Relaxed structures: CdRh on amorphous SiO2

The learned potential PET-MAD made the oxide and the electrode by melting and quenching. DFT then relaxed the atoms toward forces of 0.1 eV/Å.

A periodic stack of oxide and electrode (Cd35O68Rh34Si34), relaxed in r2SCAN:
171
Lattice="10.5 0 0 0 10.5 0 0 0 25.3605" pbc="T T T"
Si 6.682 5.292 0.126
Si 3.94 6.406 0.232
O 9.08 3.09 0.288
O 3.098 5.047 0.596
O 5.498 10.202 0.605
Si 4.184 0.68 0.71
O 5.447 6.125 0.696
Si 0.434 7.554 0.716
O 8.065 10.343 0.708
O 9.311 7.663 0.763
O 0.758 5.975 0.858
O 2.883 10.28 1.04
O 1.037 3.286 1.077
O 3.456 7.681 1.071
O 7.848 5.384 1.256
Si 1.695 4.765 1.353
Si 10.044 2.78 1.546
Si 8.496 6.744 1.82
Si 2.743 8.892 1.834
O 4.299 1.798 1.899
O 1.171 8.451 1.879
O 9.89 1.202 2.015
Si 8.403 0.483 2.153
O 7.459 1.755 2.471
O 7.301 7.592 2.498
O 9.588 3.733 2.772
O 9.642 6.483 2.923
O 1.819 4.791 2.977
O 5.795 3.63 3.222
O 3.528 9.2 3.248
Si 4.597 2.47 3.355
O 8.096 9.912 3.369
O 3.578 6.695 3.717
Si 6.902 2.519 3.781
Si 7.426 8.481 3.836
O 3.226 2.89 4.118
Si 4.25 8.125 4.237
O 5.629 1.573 4.333
Si 9.576 3.763 4.387
Si 2.012 3.951 4.352
O 5.855 8.444 4.414
Si 9.777 6.716 4.505
O 8.167 2.95 4.735
O 0.595 3.225 4.782
O 0.842 7.137 4.804
O 8.548 7.779 4.848
Si 2.423 6.678 4.942
O 9.452 5.226 5.092
O 2.39 5.121 5.446
O 3.317 7.943 5.644
Cd 10.067 10.498 7.187
Cd 4.494 1.486 7.487
Cd 2.729 9.609 7.48
Cd 7.456 6.765 7.822
Cd 7.5 1.11 8.358
Cd 8.016 4.118 8.526
Rh 0.617 8.384 8.482
Cd 5.722 8.984 8.691
Rh 8.571 8.93 8.806
Cd 1.948 6.106 8.898
Cd 4.827 5.838 8.98
Rh 5.606 3.187 9.146
Rh 9.726 6.224 9.227
Cd 2.929 3.448 9.515
Rh 3.215 0.633 9.709
Rh 3.328 8.294 9.843
Cd 10.226 2.866 9.932
Cd 0.407 10.416 10.202
Rh 7.474 2.435 10.878
Rh 0.639 7.736 10.991
Cd 7.931 10.288 11.001
Rh 1.044 4.899 11.181
Rh 8.513 7.6 11.171
Cd 8.774 4.894 11.346
Rh 4.751 2.183 11.435
Cd 5.012 10.001 11.414
Cd 5.689 7.318 11.509
Cd 1.893 1.892 11.785
Cd 5.947 4.559 11.751
Rh 2.348 9.61 12.018
Cd 2.88 6.849 12.187
Rh 9.717 1.408 12.292
Rh 9.891 9.18 12.736
Cd 3.127 4.106 12.784
Rh 6.593 1.158 13.055
Rh 7.128 8.91 13.208
Cd 10.327 6.386 13.28
Rh 7.542 6.245 13.469
Cd 8.219 3.379 13.587
Rh 0.46 3.627 13.639
Rh 4.018 0.843 13.705
Rh 4.349 8.712 13.771
Rh 4.872 5.928 13.954
Cd 1.086 0.606 14.146
Rh 5.261 3.123 14.106
Rh 8.668 0.257 14.441
Cd 1.616 8.389 14.384
Rh 2.078 5.678 14.752
Rh 8.857 8.161 15.027
Rh 2.57 2.65 15.086
Rh 5.945 10.243 15.133
Rh 6.298 7.612 15.265
Rh 9.257 5.182 15.442
Rh 6.617 4.816 15.532
Rh 7.173 2.084 15.627
Rh 9.929 2.157 15.708
Rh 3.3 10.091 15.966
Cd 3.714 7.372 16.162
Cd 4.037 4.567 16.304
Rh 0.057 9.722 16.258
Cd 4.726 1.781 16.652
Cd 0.934 4.173 16.664
Cd 0.305 7.023 16.661
Cd 8.123 10.475 17.093
Cd 1.522 1.302 17.225
Cd 7.755 6.674 17.306
Cd 8.342 3.615 17.45
Cd 5.4 9.226 17.669
Cd 1.951 9.022 18.044
O 7.623 0.156 19.312
O 9.514 1.923 19.736
O 1.884 2.095 19.849
O 6.669 7.282 19.798
Si 6.798 9.047 19.883
O 4.537 2.686 20.088
O 7.129 2.737 20.181
Si 8.043 1.386 20.271
O 1.548 5.92 20.39
Si 0.379 2.171 20.545
O 5.76 4.977 20.705
Si 3.178 2.331 20.876
Si 5.807 3.374 20.866
Si 6.543 6.354 21.123
O 8.075 8.848 21.113
O 0.256 3.668 21.199
O 5.905 9.782 21.163
Si 1.498 4.668 21.499
O 0.465 0.955 21.58
Si 1.78 6.983 21.648
O 3.272 7.556 21.587
O 2.774 3.692 21.677
O 7.968 5.822 21.733
O 7.947 0.859 21.821
O 3.442 1.107 21.892
O 0.804 8.225 21.965
Si 7.275 9.868 22.094
O 5.729 7.22 22.256
O 5.643 2.986 22.45
O 1.529 5.747 22.733
Si 4.319 7.802 22.801
Si 0.387 0.734 23.161
O 8.048 3.147 23.229
Si 8.582 5.999 23.22
Si 3.374 0.324 23.311
O 9.23 7.446 23.328
Si 10.454 8.447 23.34
O 4.11 9.367 23.274
O 9.906 9.977 23.453
O 1.807 0.194 23.675
O 9.694 4.889 23.721
O 7.051 9.56 23.691
O 10.498 2.185 23.762
Si 6.562 2.851 23.772
O 3.905 6.832 24.039
Si 9.396 3.33 24.077
O 7.311 6.012 24.204
O 3.958 1.232 24.549
O 6.63 1.428 24.464
O 0.893 8.111 24.629
O 6.162 3.847 24.991
Si 6.822 10.453 25.032

A periodic stack of oxide and electrode (Cd35O68Rh34Si34), relaxed in r2SCAN:
171
Lattice="10.5 0 0 0 10.5 0 0 0 27.1227" pbc="T T T"
O 4.905 4.299 0.225
Si 3.162 7.437 0.333
Si 4.799 2.741 0.639
O 6.324 2.205 0.743
O 8.997 2.908 0.704
Si 10.383 3.767 0.825
Si 5.492 5.634 0.931
O 1.218 2.897 1.127
O 6.929 8.836 1.065
O 4.244 6.62 1.216
O 2.506 8.55 1.286
Si 7.768 2.178 1.492
O 8.188 0.632 1.651
O 2.045 0.571 1.857
O 3.827 2.606 1.938
Si 2.264 2.149 2.107
O 10.152 4.784 2.06
O 6.357 5.2 2.231
Si 7.735 9.679 2.182
Si 2.276 9.599 2.474
O 9.043 8.823 2.553
O 7.49 2.893 2.929
O 1.025 9.098 3.345
Si 7.013 4.354 3.453
O 3.524 9.723 3.504
O 6.796 9.902 3.474
O 1.937 2.529 3.64
Si 9.936 5.259 3.585
O 10.311 6.808 3.665
Si 10.127 8.386 3.658
O 8.371 5.061 4.011
O 4.518 6.508 4.152
O 5.838 4.22 4.585
O 0.492 4.519 4.569
O 10.248 0.877 4.711
Si 1.748 3.555 4.871
O 3.161 4.323 5.128
Si 4.564 5.116 5.052
O 9.614 8.83 5.132
Si 6.496 9.835 5.055
Si 3.621 9.943 5.11
O 5.096 0.116 5.373
Si 4.85 7.42 5.494
O 6.24 8.264 5.452
O 2.35 0.264 5.655
Si 9.398 10.331 5.688
O 3.659 8.469 5.809
O 7.784 10.492 5.841
Si 0.947 1.044 5.868
O 1.327 2.594 6.125
O 4.867 6.042 6.425
O 10.454 0.202 6.936
Cd 8.479 3.798 7.743
Cd 7.124 1.434 8.315
Cd 9.539 6.822 8.428
Cd 5.613 3.833 8.784
Cd 0.732 9.077 8.926
Cd 4.136 6.854 8.964
Cd 5.001 10.061 9.038
Rh 1.507 6.451 9.601
Rh 7.692 5.409 9.673
Cd 2.613 1.194 9.804
Cd 9.577 1.359 10.135
Cd 10.25 4.384 10.111
Cd 3.052 4.192 10.16
Rh 2.928 8.98 10.321
Cd 6.548 7.821 10.476
Rh 6.966 0.346 10.733
Cd 9.061 9.188 10.997
Rh 5.566 5.257 11.167
Cd 7.683 3.181 11.421
Cd 4.997 2.355 11.604
Rh 3.405 6.791 11.603
Rh 0.948 10.483 11.579
Rh 0.887 7.802 11.657
Cd 8.691 6.446 11.992
Rh 1.345 5.301 12.068
Cd 4.942 9.629 12.119
Cd 1.527 2.548 12.466
Rh 9.55 1.382 13.027
Rh 3.68 4.309 13.008
Rh 9.67 4.083 13.066
Rh 5.38 6.947 13.141
Rh 2.565 9.017 13.14
Rh 6.949 1.107 13.215
Rh 6.996 4.871 13.494
Cd 7.349 8.919 13.534
Rh 10.125 9.159 13.51
Cd 3.668 1.001 13.907
Rh 0.046 6.675 13.917
Rh 2.7 6.541 14.041
Rh 1.097 0.418 14.391
Rh 5.558 2.966 14.377
Rh 8.259 2.778 14.869
Cd 1.163 4.353 14.858
Rh 4.721 5.354 15.142
Rh 8.715 0.203 15.223
Rh 8.817 5.36 15.207
Rh 6.775 6.92 15.304
Cd 4.385 8.542 15.337
Rh 1.471 8.377 15.454
Rh 9.067 8.011 15.596
Cd 5.946 0.666 15.693
Cd 3.429 3.013 15.998
Cd 0.245 1.986 16.36
Rh 2.723 0.217 16.544
Rh 2.755 6.166 16.559
Cd 6.525 4.117 16.774
Rh 6.975 9.063 16.973
Cd 0.185 6.534 17.189
Cd 10.474 9.776 17.165
Rh 9.262 4.055 17.303
Rh 5.211 6.769 17.402
Cd 8.054 1.51 17.585
Rh 1.421 4.119 17.55
Cd 7.914 6.462 17.854
Cd 2.945 8.413 17.988
Cd 4.934 0.09 18.257
Cd 2.651 1.956 18.572
Cd 3.811 4.863 18.717
Cd 6.055 8.238 19.437
O 10.203 6.756 19.864
O 0.556 1.271 20.484
O 0.051 4.063 20.661
O 1.314 9.055 20.836
Si 10.051 5.55 21.036
Si 0.258 7.798 21.043
Si 10.437 2.572 21.302
Si 1.208 0.099 21.454
O 8.893 2.232 21.552
O 9.395 8.467 21.609
O 8.56 5.455 21.689
O 2.545 0.854 22.03
O 0.549 6.478 22.018
O 6.332 2.074 22.205
O 3.398 6.185 22.343
O 6.209 6.59 22.406
Si 7.834 1.478 22.491
O 7.998 10.39 22.494
O 0.765 2.64 22.712
O 3.184 3.554 22.734
O 0.179 10.426 22.712
Si 9.325 9.538 22.807
Si 7.509 5.726 22.895
Si 2.304 2.195 22.977
Si 4.76 6.694 23.137
O 6.858 4.383 23.485
Si 3.154 4.997 23.495
Si 6.456 2.855 23.668
O 4.603 8.192 23.703
O 7.841 2.043 24.048
O 8.252 6.47 24.116
O 4.519 5.514 24.288
O 9.305 8.867 24.251
O 2.661 1.732 24.481
O 5.193 2.557 24.593
O 1.94 5 24.568
O 4.559 10.467 24.934
Si 9.219 7.432 24.977
O 0.175 6.793 25.136
Si 4.817 8.898 25.139
Si 4.11 1.487 25.155
O 6.335 8.668 25.64
Si 1.112 5.669 25.802
O 3.821 8.233 26.215
O 8.627 7.712 26.454
O 0.191 4.572 26.572
O 3.992 1.824 26.713
O 2.076 6.385 26.885
Si 7.084 7.921 26.864
O 6.477 6.441 27.068

A periodic stack of oxide and electrode (Cd35O68Rh34Si34), relaxed in r2SCAN:
171
Lattice="10.5 0 0 0 10.5 0 0 0 27.9606" pbc="T T T"
O 4.218 1.074 0.037
O 7.299 8.083 0.561
Si 8.7 7.265 0.741
Si 5.821 8.53 1.013
O 2.128 10.414 1.052
O 9.627 8.363 1.443
Si 4.805 0.943 1.53
O 5.628 10.055 1.648
O 8.892 5.92 1.674
O 5.418 2.378 2.088
O 5.505 7.372 2.072
O 0.017 0.056 2.308
O 1.01 5.697 2.304
O 3.16 4.01 2.382
Si 1.628 0.363 2.563
O 3.491 1.228 2.603
Si 9.564 9.356 2.687
Si 9.965 5.32 2.753
O 9.906 3.704 2.922
Si 4.054 2.787 2.955
Si 2.387 5.291 3.074
O 8.096 9.934 3.167
O 1.216 1.815 3.287
O 3.459 6.479 3.277
Si 4.979 6.987 3.512
O 2.153 9.711 3.624
Si 10.341 2.47 3.897
O 10.13 8.564 3.983
O 8.966 1.651 4.209
O 9.593 5.9 4.225
O 5.904 5.878 4.282
O 5.128 8.327 4.418
Si 8.011 0.369 4.517
O 4.279 3.069 4.508
O 1.903 4.933 4.559
O 6.46 0.745 4.921
Si 2.452 9.672 5.218
O 3.586 0.36 5.356
O 0.375 2.941 5.372
Si 10.039 8.993 5.533
O 8.769 10.014 5.713
Si 1.303 4.175 5.833
Si 9.441 6.049 5.823
Si 5.125 0.589 5.906
Si 6.242 5.743 5.885
O 0.959 9.713 5.934
Si 4.813 8.338 6.024
O 3.173 8.393 5.974
Si 4.271 3.336 6.119
O 7.862 5.657 6.158
O 9.7 7.597 6.318
O 5.375 4.482 6.426
O 0.189 5.196 6.529
O 2.712 3.696 6.591
O 5.567 7.041 6.633
O 4.912 1.968 6.745
O 5.416 9.691 6.698
Cd 8.548 8.926 8.912
Cd 1.122 6.835 9.043
Cd 0.649 0.384 9.333
Cd 8.634 2.495 9.262
Cd 2.18 3.668 9.581
Cd 6.387 0.488 9.908
Cd 3.535 0.743 9.91
Cd 5.046 3.31 10.015
Cd 6.293 6.071 9.971
Cd 9.035 5.318 10.196
Rh 5.11 8.625 10.401
Rh 2.428 8.871 10.376
Cd 3.499 6.289 10.837
Rh 8.871 0.28 10.857
Rh 10.476 8.473 10.87
Rh 0.177 2.675 11.017
Rh 0.955 5.425 11.332
Rh 7.813 8.011 11.267
Cd 7.227 2.571 12.107
Cd 1.279 0.366 12.185
Rh 4.695 1.675 12.315
Rh 5.152 4.492 12.435
Rh 3.906 9.683 12.416
Rh 5.521 7.207 12.466
Rh 6.543 9.934 12.477
Rh 7.455 5.498 12.554
Cd 2.457 3.417 12.683
Rh 9.657 6.856 12.718
Rh 9.659 4.16 12.786
Cd 1.744 8.03 13.009
Rh 9.364 9.465 13.028
Rh 9.492 1.575 13.099
Rh 3.411 5.949 13.661
Rh 0.94 5.56 14.143
Cd 7.478 7.97 14.332
Rh 5.198 0.273 14.516
Rh 4.917 2.913 14.501
Cd 2.549 0.142 14.672
Rh 7.813 0.312 14.683
Rh 4.685 8.162 14.658
Rh 8.84 5.602 14.829
Cd 7.632 3.087 14.967
Cd 5.809 5.555 15.049
Rh 10.416 0.136 15.068
Rh 10.329 7.902 15.133
Cd 0.061 3.127 15.187
Cd 2.81 4.158 15.791
Cd 2.44 7.18 15.999
Rh 3.991 1.66 16.484
Rh 0.214 5.544 16.714
Rh 3.975 9.494 16.72
Cd 8.697 9.302 16.842
Rh 1.431 1.547 16.903
Rh 8.98 1.528 16.906
Rh 5.778 3.589 17.047
Rh 1.161 9.381 16.974
Cd 6.373 0.585 17.096
Cd 6.146 7.905 17.115
Cd 8.041 5.327 17.394
Rh 4.391 5.838 17.612
Cd 0.003 3.4 18.272
Cd 10.17 7.481 18.443
Cd 3.499 3.242 18.59
Cd 2.942 0.353 18.802
Cd 1.942 5.633 18.781
Cd 10.335 0.408 18.883
Cd 7.615 2.634 18.889
Cd 3.621 8.046 18.937
Cd 5.933 4.856 19.514
O 8.006 9.078 20.487
Si 9.817 8.387 20.787
O 10.239 10.064 21.057
O 6.308 7.114 21.282
O 0.971 7.968 21.297
Si 7.507 8.21 21.719
O 2.065 5.615 21.781
O 3.661 7.614 21.818
O 4.627 5.125 21.896
Si 2.059 7.223 22.145
O 9.004 7.591 22.063
O 0.444 1.782 22.202
Si 5.001 6.718 22.152
O 2.682 3.18 22.431
Si 10.432 0.264 22.482
Si 3.178 4.709 22.548
O 6.871 8.868 23.098
Si 1.289 2.762 23.173
O 9.144 0.144 23.523
O 0.43 4.083 23.603
O 0.894 9.959 23.571
O 5.377 6.862 23.72
O 1.871 7.31 23.764
O 3.274 5.144 24.116
Si 6.236 8.08 24.362
O 1.64 2 24.552
Si 10.138 9.931 24.652
Si 2.469 6.326 24.907
O 9.344 5.693 24.989
Si 0.083 4.649 25.101
O 9.777 8.46 25.191
O 5.198 8.972 25.239
O 7.38 7.455 25.319
Si 8.931 7.137 25.635
O 1.302 5.541 25.711
O 10.349 0.519 25.854
Si 0.751 1.882 25.905
O 10.408 3.288 26.022
O 3.33 7.206 25.95
Si 4.055 8.601 26.336
O 2.96 9.796 26.524
O 1.8 1.676 27.112
O 9.172 6.911 27.218
Si 2.738 0.469 27.629
O 4.788 8.405 27.759
